Relaxed structures from a DFT study of interstitial H in GeSi3 (P-4m2)

They can include metastable forms and reference structures, such as a clean host or a free molecule. Learned potentials proposed many of the starting structures, and made any amorphous part.

A periodic cell (Ge12HSi36, charge +1), relaxed in r2SCAN:
49
Lattice="-3.8855 -7.7711 -5.4926 3.8855 -7.7711 5.4926 -7.7711 3.8855 5.4926" pbc="T T T"
H -2.837 -5.738 -3.555
Si -5.901 -5.829 -2.711
Si -1.99 -11.641 -1.45
Si -5.825 -7.782 -1.401
Si -1.927 -7.818 -1.354
Si -5.829 -3.872 -1.402
Si -1.921 -3.837 -1.344
Ge -7.762 -7.771 0.012
Ge -3.892 -7.761 0.014
Ge -7.771 -3.896 0.014
Ge -3.893 -3.894 0.016
Si -0.33 -13.599 1.163
Si -3.892 -9.713 1.396
Si -0.017 -9.727 1.41
Si -7.754 -5.834 1.407
Si -3.883 -5.83 1.415
Si -0.005 -5.831 1.41
Si -7.671 -1.944 1.389
Si -3.855 -1.944 1.398
Si 0 -1.931 1.408
Si -5.831 -9.716 2.742
Si -1.958 -9.709 2.748
Si -9.709 -5.813 2.724
Si -5.822 -5.83 2.761
Si -1.942 -5.83 2.757
Si -5.766 -1.945 2.768
Si -1.931 -1.946 2.753
Si -9.402 -1.938 2.964
Si 1.9 -7.785 4.049
Si -5.821 -11.649 4.084
Si -5.827 -7.785 4.085
Si -1.954 -7.773 4.091
Si -5.813 -3.892 4.097
Si -1.946 -3.888 4.089
Si -5.812 0.002 4.094
Ge -7.815 -7.712 5.42
Ge -3.894 -7.764 5.506
Ge -0.013 -7.777 5.495
Ge -7.741 -3.892 5.522
Ge -3.879 -3.887 5.504
Ge -0.012 -3.879 5.494
Ge -7.735 0.007 5.527
Si -3.889 -5.827 6.898
Si -0.038 -5.829 6.882
Si -3.887 -1.944 6.892
Si -5.837 -5.845 8.222
Si -1.957 -5.828 8.25
Si -5.833 -1.944 8.228
Ge -3.917 -3.942 10.92

A periodic cell (Ge12HSi36, charge -1), relaxed in r2SCAN:
49
Lattice="-3.8855 -7.7711 -5.4926 3.8855 -7.7711 5.4926 -7.7711 3.8855 5.4926" pbc="T T T"
Si -5.786 -5.836 -2.746
H -3.573 -7.753 -2.593
Si -2.213 -7.768 -1.623
Si -1.912 -11.678 -1.425
Si -5.786 -7.783 -1.416
Si -5.797 -3.889 -1.414
Si -1.908 -3.865 -1.436
Ge -0.146 -7.769 -0.105
Ge -3.857 -11.654 -0.009
Ge -11.626 -3.894 -0.006
Ge -7.747 -3.886 -0.009
Ge -3.847 -3.898 -0.011
Ge -3.906 -7.781 0.066
Si 0.012 -9.693 1.34
Si 0.014 -5.855 1.344
Si 0.044 -13.617 1.401
Si -3.864 -9.728 1.422
Si -7.737 -5.848 1.373
Si -3.859 -5.823 1.42
Si -3.845 -1.956 1.393
Si 0.038 -1.95 1.392
Si -7.725 -1.923 1.369
Si -5.816 -9.72 2.739
Si -1.901 -9.721 2.737
Si -9.673 -5.89 2.705
Si -5.808 -5.811 2.741
Si -1.897 -5.82 2.735
Si -1.898 -1.952 2.741
Si -9.658 -1.872 2.698
Si -5.795 -1.948 2.735
Si -5.81 -11.661 4.07
Si -5.812 -7.768 4.064
Si -1.901 -7.768 4.062
Si 1.975 -7.774 4.064
Si -5.871 -3.881 4.097
Si -1.925 -3.886 4.079
Si -5.809 -0.002 4.069
Ge -7.75 -7.787 5.486
Ge -3.852 -7.761 5.457
Ge 0.037 -7.777 5.487
Ge -3.894 -3.885 5.471
Ge -7.752 0.001 5.475
Ge -3.858 -0.01 5.461
Si -3.865 -5.827 6.872
Si 0.039 -5.83 6.883
Si -3.872 -1.946 6.876
Si -5.82 -5.821 8.209
Si -1.914 -5.831 8.22
Si -5.823 -1.954 8.217

A periodic cell (Ge12HSi36, atomic moments summing to 0.3 μB), relaxed in r2SCAN:
49
Lattice="-3.8855 -7.7711 -5.4926 3.8855 -7.7711 5.4926 -7.7711 3.8855 5.4926" pbc="T T T"
H -2.881 -5.829 -3.462
Si -5.913 -5.828 -2.732
Si -1.984 -11.627 -1.457
Si -5.821 -7.773 -1.407
Si -5.829 -3.881 -1.403
Si -1.9 -7.815 -1.337
Si -1.9 -3.838 -1.336
Ge -3.888 -11.651 0.002
Ge -7.766 -7.766 0.002
Ge -3.884 -7.763 0.008
Ge -7.774 -3.89 0.004
Ge -3.883 -3.892 0.016
Si -0.349 -13.604 1.145
Si -0.02 -9.756 1.42
Si -3.891 -9.709 1.399
Si -7.762 -5.83 1.401
Si -3.88 -5.83 1.414
Si -0.001 -5.826 1.399
Si -7.672 -1.941 1.388
Si -3.851 -1.944 1.403
Si 0.012 -1.896 1.42
Si -5.835 -9.711 2.737
Si 1.923 -9.749 2.724
Si -9.709 -5.788 2.732
Si 1.934 -5.822 2.733
Si -1.961 -9.715 2.756
Si -5.825 -5.828 2.753
Si -1.934 -5.826 2.755
Si -5.777 -1.938 2.76
Si -1.927 -1.942 2.752
Si -9.306 -1.937 3.038
Si 1.897 -7.791 4.025
Si -5.833 -11.647 4.072
Si -5.828 -7.78 4.079
Si -1.946 -7.771 4.084
Si -5.827 -3.884 4.087
Si -1.942 -3.886 4.087
Si -5.825 0.008 4.089
Ge -7.819 -7.72 5.416
Ge -3.89 -7.774 5.492
Ge -0.003 -7.777 5.491
Ge -7.736 -3.91 5.54
Ge -3.887 -3.886 5.494
Ge -7.734 0.03 5.541
Si -3.902 -5.829 6.888
Si -0.047 -5.83 6.882
Si -3.894 -1.943 6.885
Si -1.974 -5.825 8.242
Ge -3.937 -3.935 10.902

A periodic cell (Ge12HSi36, charge +1), relaxed in r2SCAN:
49
Lattice="-3.8855 -7.7711 -5.4926 3.8855 -7.7711 5.4926 -7.7711 3.8855 5.4926" pbc="T T T"
Si -1.972 -9.729 -2.739
Si -5.852 -5.833 -2.744
Si -1.975 -5.828 -2.735
Si -1.97 -11.664 -1.398
Si -5.847 -7.77 -1.408
Si -1.977 -7.782 -1.416
Si -5.859 -3.894 -1.407
Si -1.976 -3.893 -1.395
Ge -0.033 -11.671 0.014
Ge -3.912 -7.767 0.005
Ge -0.083 -7.783 0.048
Ge -7.788 -3.907 0.004
Ge -3.926 -3.892 0.004
Ge -0.042 -3.894 0.014
Ge -0.024 -0.012 0.01
Si -7.849 -1.932 1.349
Si -3.85 -1.907 1.331
Si -0.027 -13.612 1.404
Si -3.914 -9.713 1.399
Si -0.034 -9.741 1.425
Si -7.809 -5.841 1.409
Si -3.902 -5.829 1.405
Si -0.016 -5.826 1.413
Si -0.027 -1.953 1.408
Si -5.846 -1.654 2.523
Si -5.85 -9.755 2.75
Si -5.857 -5.939 2.73
Si -1.965 -5.835 2.749
Si -1.981 -9.726 2.755
Si 1.919 -9.725 2.757
Si 1.927 -5.827 2.75
Si -1.968 -1.941 2.757
H -5.742 -3.045 3.266
Si -5.852 -11.674 4.101
Si -5.87 -7.838 4.093
Si -1.963 -7.778 4.077
Si 1.943 -7.771 4.069
Si -1.962 -3.894 4.079
Si -5.848 0.032 4.134
Si -5.852 -4.221 4.312
Ge -3.916 -7.751 5.467
Ge -0.002 -7.729 5.453
Ge -0.027 -3.88 5.498
Ge -3.885 -0.009 5.501
Ge -3.853 -3.908 5.552
Si -3.894 -5.861 6.93
Si -0.017 -5.823 6.891
Si -3.91 -1.942 6.904
Si -1.947 -5.833 8.256

A periodic cell (Ge12HSi36, charge +1), relaxed in r2SCAN:
49
Lattice="-3.8855 -7.7711 -5.4926 3.8855 -7.7711 5.4926 -7.7711 3.8855 5.4926" pbc="T T T"
Si -5.78 -5.843 -2.706
Si -1.871 -11.668 -1.46
Si -5.824 -7.791 -1.392
Si -1.933 -7.771 -1.423
Si -5.837 -3.875 -1.413
Si -1.948 -3.889 -1.418
Ge -3.884 -11.309 -0.255
Ge -3.871 -7.703 -0.019
Ge -7.768 -3.883 -0.002
Ge -3.891 -3.858 -0.018
Ge -0.029 -3.904 0.016
Si 0.009 -13.611 1.386
Si 0.009 -9.708 1.383
Si -3.877 -9.604 1.406
Si -7.76 -5.827 1.384
Si -3.894 -5.786 1.386
Si -0.007 -5.844 1.393
Si -7.77 -1.947 1.394
Si -3.901 -1.92 1.373
Si 0.001 -1.946 1.379
Si -5.831 -9.732 2.734
Si -1.927 -9.712 2.729
Si -9.708 -5.818 2.718
Si -5.828 -5.841 2.74
Si -1.949 -5.842 2.723
Si -5.83 -1.957 2.741
Si -9.71 -1.944 2.737
Si -1.954 -1.915 2.702
Si -2.008 -3.876 4.015
Si -5.817 -11.67 4.083
Si -5.823 -7.789 4.074
Si -1.97 -7.771 4.07
Si 1.958 -7.775 4.068
Si -5.823 -3.903 4.075
Si -5.855 -0.055 4.127
Ge -0.008 -7.771 5.436
Ge -7.752 -7.773 5.501
Ge -3.892 -7.783 5.491
Ge -7.766 -3.887 5.477
Ge -3.891 -3.892 5.498
Ge -3.888 -0.003 5.495
H -0.19 -4.65 6.475
Si -3.886 -5.844 6.881
Si -3.88 -1.948 6.879
Si -0.013 -6.059 7.086
Si -5.827 -5.834 8.228
Si -5.828 -1.963 8.215
Si -2.006 -5.886 8.311
Ge -3.88 -3.887 10.972

A periodic cell (Ge12HSi36, atomic moments summing to 0.4 μB), relaxed in r2SCAN:
49
Lattice="-3.8855 -7.7711 -5.4926 3.8855 -7.7711 5.4926 -7.7711 3.8855 5.4926" pbc="T T T"
Si -5.809 -5.823 -2.742
Si -1.926 -11.635 -1.404
Si -5.811 -7.759 -1.403
Si -1.924 -7.745 -1.406
Si -5.821 -3.896 -1.399
Si -1.924 -3.86 -1.41
Ge -3.868 -11.64 0.002
Ge -3.866 -7.752 0.003
Ge -7.753 -7.748 0.006
Ge 0.009 -7.744 0.013
Ge -7.756 -3.87 0.012
Ge -3.866 -3.861 -0.003
Si 0.02 -13.575 1.399
Si -3.881 -9.702 1.395
Si 0.004 -9.699 1.407
Si -7.761 -5.809 1.409
Si -3.884 -5.807 1.394
Si 0.007 -5.782 1.389
Si -7.745 -1.921 1.396
Si -3.871 -1.928 1.409
Si 0.018 -1.913 1.401
Si -5.818 -9.697 2.747
Si -1.945 -9.748 2.744
Si -1.941 -5.754 2.734
Si -9.692 -1.915 2.745
Si -1.926 -1.921 2.75
H -0.748 -7.489 2.793
Si -9.701 -5.807 2.756
Si -5.818 -5.805 2.754
Si 1.942 -5.802 2.754
Si -5.812 -1.925 2.753
Si -1.849 -7.772 4.026
Si -5.808 -11.636 4.093
Si -5.803 -7.754 4.081
Si 1.965 -7.748 4.095
Si -5.817 -3.864 4.096
Si -1.937 -3.846 4.107
Si -5.802 0.024 4.079
Ge -7.749 -11.629 5.498
Ge 0.034 -7.754 5.515
Ge -7.745 -7.749 5.492
Ge -3.861 -7.74 5.491
Ge -3.88 -3.856 5.511
Ge -7.743 0.046 5.481
Si -3.87 -5.803 6.898
Si 0.016 -5.806 6.898
Si -3.883 -1.916 6.903
Si -5.821 -5.801 8.244
Si -1.923 -5.803 8.243

A periodic cell (Ge12HSi36, charge -1), relaxed in r2SCAN:
49
Lattice="-3.8855 -7.7711 -5.4926 3.8855 -7.7711 5.4926 -7.7711 3.8855 5.4926" pbc="T T T"
Si -1.957 -9.772 -2.746
Si -5.811 -5.883 -2.74
Si -1.959 -5.889 -2.744
Si -1.917 -11.698 -1.391
Si -5.817 -7.829 -1.405
Si -1.94 -7.827 -1.417
Si -5.846 -3.952 -1.396
Si -1.928 -3.964 -1.392
Ge -3.874 -7.834 0.013
Ge -7.797 -3.939 0.016
Ge -3.889 -3.94 0.007
Ge 0.003 -3.935 0.028
Ge -0.006 -11.589 0.072
Si -0.005 -13.613 1.37
Si -3.896 -9.782 1.416
Si -7.777 -5.885 1.41
Si -3.878 -5.886 1.406
Si 0.014 -5.89 1.423
Si -7.781 -1.989 1.405
Si -3.885 -1.993 1.41
Si -0.007 -1.962 1.375
Si 0.023 -9.571 1.547
H 0.134 -8.029 2.661
Si -5.823 -5.885 2.748
Si -5.827 -1.99 2.744
Si -5.838 -9.754 2.766
Si -1.966 -9.785 2.776
Si -1.933 -5.892 2.757
Si -1.935 -2.002 2.751
Si 1.821 -7.831 4.004
Si -5.867 -11.701 4.107
Si -5.853 -7.811 4.114
Si -1.935 -7.838 4.084
Si -5.819 -3.932 4.069
Si -1.94 -3.947 4.092
Si -5.835 -0.049 4.089
Ge -3.882 -7.824 5.484
Ge -0.026 -7.822 5.524
Ge 3.796 -7.785 5.462
Ge -7.757 -3.9 5.462
Ge -3.887 -3.938 5.505
Ge 0.009 -3.946 5.498
Ge -3.882 -0.048 5.49
Si -3.867 -5.898 6.89
Si 0.005 -5.878 6.916
Si -3.887 -1.985 6.897
Si -5.82 -1.96 8.245
Si -5.772 -5.925 8.261
Si -1.938 -5.869 8.252

A periodic cell (Ge12HSi36, charge -1), relaxed in r2SCAN:
49
Lattice="-3.8855 -7.7711 -5.4926 3.8855 -7.7711 5.4926 -7.7711 3.8855 5.4926" pbc="T T T"
H -3.936 -7.768 -2.769
Si -5.841 -5.808 -2.74
Si -5.715 -7.78 -1.482
Si -2.042 -7.77 -1.475
Si -1.918 -11.667 -1.398
Si -5.833 -3.879 -1.396
Si -1.909 -3.873 -1.402
Ge 0.012 -11.715 0.042
Ge -3.883 -11.647 -0.007
Ge -7.688 -7.778 -0.044
Ge -3.884 -7.776 0.047
Ge -0.081 -7.769 -0.035
Ge -7.782 -3.885 0.013
Ge -3.869 -3.899 -0.005
Si -3.886 -9.718 1.423
Si -0.008 -9.717 1.363
Si -7.767 -5.852 1.386
Si -3.885 -5.826 1.426
Si 0.001 -5.827 1.366
Si -3.89 -1.962 1.402
Si -7.768 -1.932 1.403
Si 0.005 -13.689 1.463
Si 0.006 -1.865 1.458
Si -5.834 -9.706 2.744
Si -1.93 -9.716 2.75
Si 1.925 -9.722 2.735
Si -9.695 -5.851 2.749
Si -1.924 -5.829 2.745
Si 1.93 -5.826 2.741
Si -1.952 -1.978 2.748
Si -5.836 -5.816 2.752
Si -9.697 -1.91 2.755
Si -5.827 -1.938 2.759
Si -5.824 -11.655 4.059
Si -5.838 -7.766 4.084
Si -1.927 -7.771 4.079
Si 1.944 -7.773 4.062
Si -5.861 -3.882 4.104
Si -1.957 -3.9 4.091
Si -5.803 0.002 4.105
Ge -3.879 -7.77 5.48
Ge 0.014 -7.779 5.498
Ge -3.906 -3.885 5.506
Ge -7.745 0.052 5.527
Si -3.892 -5.836 6.897
Si -0.001 -5.824 6.883
Si -3.892 -1.928 6.888
Si -1.938 -5.841 8.235
Ge -3.877 -3.888 10.952

A periodic cell (Ge24HSi72, atomic moments summing to 0.3 μB), relaxed in r2SCAN:
97
Lattice="7.7711 0 -10.9852 3.8855 11.6566 -5.4926 7.7711 3.8855 10.9852" pbc="T T T"
Si 9.712 7.772 -12.388
Si 9.715 11.65 -12.396
Si 13.63 11.594 -12.327
Ge 11.655 7.77 -10.99
Ge 11.65 11.658 -10.983
Si 7.444 1.971 -9.818
Si 7.763 5.842 -9.573
Si 11.659 5.834 -9.58
Si 7.771 9.722 -9.584
Si 11.655 9.716 -9.577
Si 15.539 13.597 -9.584
H 8.758 1.973 -8.934
Si 9.716 5.824 -8.25
Si 5.832 9.713 -8.238
Si 9.712 9.709 -8.24
Si 13.596 9.709 -8.236
Si 13.6 13.594 -8.241
Si 10.088 1.919 -7.975
Si 5.828 3.896 -6.899
Si 5.826 7.776 -6.892
Si 9.713 7.769 -6.9
Si 13.594 7.774 -6.895
Si 5.832 11.669 -6.901
Si 9.709 11.661 -6.901
Si 13.598 11.658 -6.899
Si 9.748 3.934 -6.839
Ge 3.889 0.006 -5.497
Ge 3.887 3.883 -5.492
Ge 7.767 3.874 -5.495
Ge 11.694 3.903 -5.465
Ge 7.772 7.767 -5.5
Ge 11.653 7.778 -5.497
Ge 7.769 11.643 -5.495
Ge 11.652 11.664 -5.507
Ge 15.541 11.654 -5.499
Si 7.769 1.943 -4.08
Si 3.892 1.95 -4.088
Si 3.887 5.835 -4.086
Si 7.769 5.831 -4.09
Si 11.664 5.853 -4.071
Si 3.886 9.719 -4.077
Si 7.779 9.71 -4.086
Si 11.647 9.735 -4.102
Si 15.542 9.719 -4.088
Si 11.692 13.61 -4.094
Si 15.548 13.598 -4.09
Si 5.84 9.701 -2.754
Si 13.582 9.737 -2.774
Si 17.484 13.592 -2.752
Si 5.823 1.939 -2.747
Si 1.943 5.826 -2.748
Si 5.829 5.822 -2.744
Si 9.712 5.827 -2.748
Si 13.603 5.833 -2.745
Si 9.717 9.714 -2.749
Si 9.771 13.602 -2.742
Si 13.619 13.599 -2.747
Si 1.942 3.881 -1.414
Si 5.824 3.884 -1.404
Si 9.706 3.887 -1.409
Si 13.567 3.87 -1.434
Si 5.829 7.771 -1.401
Si 9.703 7.777 -1.408
Si 13.558 7.804 -1.446
Si 9.719 11.658 -1.404
Si 13.6 11.664 -1.406
Ge 15.503 7.844 -0.077
Ge 3.877 3.889 -0.004
Ge 7.767 3.892 -0.004
Ge 11.644 3.876 -0.007
Ge 7.768 7.771 -0.001
Ge 11.642 7.774 -0.008
Ge 7.804 11.626 0.035
Ge 11.66 11.653 -0.003
Ge 15.541 11.658 -0.006
Si 3.981 1.942 1.391
Si 7.757 5.838 1.403
Si 11.602 5.828 1.393
Si 7.782 9.694 1.438
Si 11.652 9.717 1.406
Si 11.661 13.602 1.404
Si 5.825 5.829 2.745
Si 9.686 5.831 2.747
Si 13.592 9.717 2.744
Si 9.708 13.579 2.729
Si 13.509 5.825 2.758
Si 9.721 9.699 2.76
Si 5.841 3.896 4.087
Si 9.72 3.889 4.088
Si 9.715 7.77 4.098
Si 9.713 11.653 4.091
Ge 11.625 15.493 5.436
Ge 7.778 3.885 5.491
Ge 7.767 7.771 5.491
Ge 11.655 11.66 5.492
Si 7.77 5.834 6.897
Si 9.715 5.826 8.227

A periodic cell (Ge24HSi72, charge +1), relaxed in r2SCAN:
97
Lattice="7.7711 0 -10.9852 3.8855 11.6566 -5.4926 7.7711 3.8855 10.9852" pbc="T T T"
Si 9.712 7.768 -12.391
Si 9.712 11.643 -12.392
Si 13.614 11.6 -12.342
Ge 11.652 7.774 -10.989
Ge 11.646 11.661 -10.979
Si 7.435 1.947 -9.827
Si 7.765 5.838 -9.578
Si 11.661 5.833 -9.585
Si 7.77 9.715 -9.586
Si 11.657 9.711 -9.583
Si 15.535 13.593 -9.585
H 8.805 2.002 -9.02
Si 9.719 5.839 -8.251
Si 9.712 9.716 -8.245
Si 13.601 9.716 -8.242
Si 10.041 1.946 -8.015
Si 5.826 3.901 -6.897
Si 5.828 7.774 -6.898
Si 9.708 7.777 -6.899
Si 13.602 7.774 -6.901
Si 5.835 11.666 -6.911
Si 9.712 11.66 -6.906
Si 13.6 11.655 -6.9
Si 9.739 3.945 -6.842
Ge 7.764 3.881 -5.487
Ge 11.696 3.896 -5.467
Ge 7.768 7.77 -5.495
Ge 11.657 7.774 -5.505
Ge 7.771 11.647 -5.497
Ge 11.654 11.665 -5.506
Ge 15.541 11.654 -5.497
Si 3.888 1.942 -4.096
Si 7.771 1.942 -4.085
Si 3.885 5.827 -4.094
Si 7.771 5.829 -4.092
Si 11.66 5.845 -4.088
Si 3.881 9.706 -4.088
Si 7.778 9.711 -4.093
Si 11.644 9.722 -4.114
Si 15.539 9.712 -4.096
Si 11.692 13.601 -4.099
Si 15.548 13.595 -4.097
Si 5.823 1.947 -2.75
Si 5.827 5.831 -2.752
Si 9.715 5.83 -2.75
Si 13.601 5.836 -2.757
Si 5.834 9.704 -2.761
Si 9.718 9.715 -2.751
Si 13.583 9.734 -2.778
Si 17.483 13.594 -2.752
Si 9.712 1.942 -2.745
Si 9.776 13.602 -2.735
Si 13.619 13.601 -2.746
Si 1.948 3.884 -1.416
Si 5.827 3.889 -1.41
Si 9.705 3.888 -1.41
Si 13.562 3.875 -1.442
Si 5.823 7.769 -1.405
Si 9.706 7.773 -1.411
Si 13.559 7.796 -1.446
Si 9.731 11.653 -1.405
Si 13.6 11.656 -1.41
Ge 15.509 7.841 -0.071
Ge 3.885 3.898 -0.003
Ge 7.767 3.887 -0.004
Ge 11.644 3.879 -0.007
Ge 7.767 7.777 -0.007
Ge 11.644 7.778 -0.008
Ge 7.804 11.644 0.018
Ge 11.666 11.656 0.002
Ge 15.541 11.661 -0.005
Si 3.986 1.943 1.381
Si 7.757 5.832 1.39
Si 11.609 5.828 1.383
Si 7.779 9.702 1.413
Si 11.653 9.713 1.4
Si 11.655 13.601 1.399
Si 5.827 5.833 2.744
Si 9.686 5.831 2.743
Si 13.593 9.721 2.742
Si 9.706 13.585 2.729
Si 13.599 13.599 2.742
Si 13.516 5.83 2.771
Si 9.719 9.714 2.751
Si 5.846 3.894 4.088
Si 9.716 3.888 4.082
Si 9.713 7.771 4.086
Si 9.712 11.657 4.089
Ge 11.631 15.482 5.427
Ge 7.782 3.888 5.494
Ge 11.654 3.887 5.489
Ge 7.771 7.773 5.488
Ge 11.653 7.77 5.491
Ge 11.656 11.654 5.489
Si 7.771 5.832 6.889
Si 9.713 5.834 8.227
Si 9.712 9.718 8.232

A periodic cell (Ge24HSi72, charge -1), relaxed in r2SCAN:
97
Lattice="7.7711 0 -10.9852 3.8855 11.6566 -5.4926 7.7711 3.8855 10.9852" pbc="T T T"
Si 9.722 9.718 -13.722
H 11.926 11.666 -13.548
Si 13.292 11.66 -12.602
Si 9.712 7.773 -12.387
Si 9.729 11.659 -12.375
Ge 11.661 7.779 -10.985
Ge 11.62 11.659 -10.906
Si 7.78 1.938 -9.575
Si 7.766 5.826 -9.592
Si 11.651 5.834 -9.584
Si 7.762 9.72 -9.583
Si 15.531 13.553 -9.609
Si 11.65 9.705 -9.549
Si 9.739 2.013 -8.268
Si 5.838 1.941 -8.231
Si 9.707 5.843 -8.241
Si 9.7 9.71 -8.228
Si 13.609 9.708 -8.236
Si 5.826 3.885 -6.897
Si 9.726 3.911 -6.893
Si 5.817 7.765 -6.895
Si 9.708 7.773 -6.893
Si 13.6 7.77 -6.891
Si 5.825 11.656 -6.899
Si 9.7 11.658 -6.894
Si 13.593 11.657 -6.899
Ge 7.774 3.88 -5.493
Ge 11.652 3.875 -5.473
Ge 7.768 7.764 -5.499
Ge 11.654 7.77 -5.488
Ge 3.889 11.655 -5.491
Ge 7.763 11.654 -5.482
Ge 11.649 11.658 -5.495
Ge 15.536 11.658 -5.495
Si 3.88 1.936 -4.092
Si 7.767 1.954 -4.054
Si 3.881 5.833 -4.103
Si 7.767 5.824 -4.091
Si 11.653 5.825 -4.084
Si 3.89 9.711 -4.087
Si 7.789 9.695 -4.09
Si 11.651 9.718 -4.089
Si 15.544 9.716 -4.088
Si 11.658 13.596 -4.085
Si 15.55 13.594 -4.08
Si 5.822 5.819 -2.752
Si 5.847 9.651 -2.777
Si 13.595 9.721 -2.751
Si 1.945 1.948 -2.741
Si 5.816 1.952 -2.734
Si 9.725 1.95 -2.741
Si 1.948 5.83 -2.746
Si 9.709 5.828 -2.741
Si 13.596 5.832 -2.742
Si 9.718 9.726 -2.735
Si 9.719 13.589 -2.738
Si 13.601 13.602 -2.744
Si 1.933 3.892 -1.399
Si 5.823 3.891 -1.4
Si 9.722 3.886 -1.392
Si 13.604 3.882 -1.406
Si 5.84 7.75 -1.404
Si 9.702 7.774 -1.401
Si 13.592 7.781 -1.409
Si 9.66 11.659 -1.375
Si 13.591 11.659 -1.399
Ge 7.603 11.656 -0.106
Ge 3.884 3.895 -0.004
Ge 7.77 3.885 0.004
Ge 11.667 3.887 0.011
Ge 7.766 7.78 0.016
Ge 11.65 7.771 -0.002
Ge 15.525 7.762 -0.003
Ge 11.634 11.654 -0.008
Ge 15.538 11.662 0.002
Si 3.904 1.959 1.399
Si 7.77 5.83 1.407
Si 11.663 5.833 1.413
Si 11.648 9.713 1.404
Si 7.758 9.756 1.372
Si 11.645 13.593 1.404
Si 5.823 5.828 2.749
Si 9.69 9.71 2.73
Si 13.597 9.714 2.743
Si 9.692 13.598 2.736
Si 13.593 13.594 2.747
Si 9.713 5.825 2.751
Si 5.812 3.882 4.09
Si 9.699 3.885 4.098
Si 9.711 7.773 4.087
Si 9.701 11.649 4.074
Ge 7.753 3.884 5.495
Ge 11.651 3.885 5.48
Ge 7.772 7.768 5.499
Ge 11.654 7.767 5.493
Ge 11.635 11.665 5.481
Si 7.771 5.824 6.902

A periodic cell (Ge24HSi72, charge +1), relaxed in r2SCAN:
97
Lattice="7.7711 0 -10.9852 3.8855 11.6566 -5.4926 7.7711 3.8855 10.9852" pbc="T T T"
Si 9.72 9.717 -13.727
Si 9.722 7.762 -12.4
Si 9.726 11.664 -12.39
Si 13.601 11.652 -12.388
Ge 7.781 3.87 -10.984
Ge 11.659 7.77 -10.989
Ge 7.793 11.656 -10.988
Ge 11.663 11.656 -10.986
Ge 7.836 7.744 -10.927
Si 7.777 1.938 -9.578
Si 11.655 5.83 -9.584
Si 7.767 9.725 -9.572
Si 11.654 9.717 -9.586
Si 15.546 13.6 -9.584
Si 7.787 5.792 -9.545
Si 13.599 9.709 -8.251
Si 5.832 1.945 -8.242
Si 9.717 1.934 -8.237
Si 5.828 5.82 -8.232
Si 9.73 5.812 -8.222
Si 5.832 9.709 -8.229
Si 9.717 9.709 -8.24
Si 13.602 13.597 -8.248
Si 5.829 3.883 -6.888
Si 9.717 3.874 -6.885
Si 5.828 7.767 -6.891
Si 9.712 7.769 -6.895
Si 13.6 7.775 -6.901
Si 5.831 11.658 -6.889
Si 9.714 11.655 -6.892
Si 13.599 11.656 -6.909
Ge 3.886 3.881 -5.494
Ge 7.773 3.882 -5.492
Ge 11.656 3.881 -5.49
Ge 7.771 7.771 -5.497
Ge 11.659 7.771 -5.504
Ge 11.667 11.646 -5.503
Ge 15.532 11.648 -5.503
Ge 3.889 11.651 -5.492
Ge 7.774 11.655 -5.493
Si 11.601 13.631 -4.153
Si 15.605 13.637 -4.16
Si 3.889 1.944 -4.085
Si 7.771 1.945 -4.089
Si 3.888 5.832 -4.098
Si 7.769 5.833 -4.096
Si 11.657 5.834 -4.097
Si 3.888 9.711 -4.091
Si 7.768 9.715 -4.092
Si 11.646 9.712 -4.087
Si 15.559 9.714 -4.086
Si 13.603 13.919 -2.981
Si 5.826 5.832 -2.759
Si 9.713 5.831 -2.761
Si 13.606 5.797 -2.769
Si 13.603 9.607 -2.77
Si 5.828 9.71 -2.751
Si 9.707 9.701 -2.75
Si 1.947 1.935 -2.747
Si 5.832 1.937 -2.748
Si 1.954 5.813 -2.747
H 13.69 12.532 -2.194
Si 1.947 3.878 -1.399
Si 5.814 3.894 -1.421
Si 9.714 3.892 -1.422
Si 13.622 3.879 -1.422
Si 13.605 7.706 -1.388
Si 5.825 7.772 -1.408
Si 9.712 7.766 -1.402
Si 9.706 11.653 -1.421
Si 13.604 11.319 -1.172
Ge 3.888 3.885 -0.003
Ge 7.761 3.928 -0.041
Ge 11.671 3.926 -0.048
Ge 7.767 7.778 -0.009
Ge 11.653 7.767 -0.004
Ge 11.597 11.648 0.044
Ge 7.772 11.659 -0.007
Si 3.881 1.946 1.401
Si 7.767 5.846 1.399
Si 11.661 5.837 1.405
Si 7.772 9.72 1.398
Si 11.646 9.694 1.429
Si 11.667 13.612 1.416
Si 5.82 1.951 2.746
Si 5.827 5.832 2.737
Si 9.712 5.861 2.734
Si 9.713 13.588 2.74
Si 9.701 9.712 2.755
Si 5.818 3.897 4.085
Si 9.712 3.956 4.125
Si 9.711 7.785 4.1
Si 9.713 11.657 4.093
Ge 7.75 3.885 5.492
Ge 7.767 7.769 5.487
Ge 11.655 11.655 5.487
Si 7.78 5.835 6.894

A periodic cell (Ge12HSi36, charge +1), relaxed in r2SCAN:
49
Lattice="-3.8855 -7.7711 -5.4926 3.8855 -7.7711 5.4926 -7.7711 3.8855 5.4926" pbc="T T T"
Si -5.854 -5.811 -2.771
Si -2.032 -9.655 -2.664
Si -1.971 -5.816 -2.747
Si -1.956 -11.648 -1.407
Si -5.793 -7.757 -1.449
Si -1.987 -7.717 -1.356
Si -5.838 -3.884 -1.423
Si -1.961 -3.873 -1.414
Ge -7.806 -3.879 -0.059
Ge -0.023 -11.656 0.004
Ge -3.921 -7.765 0.044
Ge -0.024 -7.767 0.015
Ge -3.904 -3.889 -0.01
Ge -0.026 -3.894 0.005
H -8.187 -6.933 0.88
Si -0.02 -13.598 1.391
Si -3.902 -9.732 1.397
Si -0.018 -9.715 1.397
Si -3.91 -5.814 1.403
Si -0.025 -5.828 1.4
Si -7.822 -1.965 1.365
Si -3.91 -1.944 1.375
Si -0.021 -1.939 1.386
Si -7.821 -5.603 1.576
Si -5.842 -9.735 2.736
Si -1.961 -9.71 2.739
Si 1.923 -9.706 2.742
Si -1.966 -5.83 2.745
Si 1.915 -5.815 2.739
Si -5.876 -1.992 2.684
Si -1.969 -1.956 2.729
Si -5.821 -5.843 2.778
Si -5.929 -0.044 3.997
Si -5.88 -11.682 4.068
Si -5.865 -7.801 4.082
Si -1.968 -7.774 4.079
Si 1.922 -7.762 4.076
Si -5.864 -3.887 4.089
Si -1.957 -3.891 4.078
Ge -3.924 -0.345 5.245
Ge -3.916 -7.797 5.474
Ge -0.023 -7.772 5.476
Ge 3.854 -7.767 5.492
Ge -3.907 -3.954 5.469
Ge -0.018 -3.892 5.484
Si -3.919 -5.873 6.877
Si -0.026 -5.836 6.874
Si -3.907 -2.052 6.903
Si -1.97 -5.839 8.21
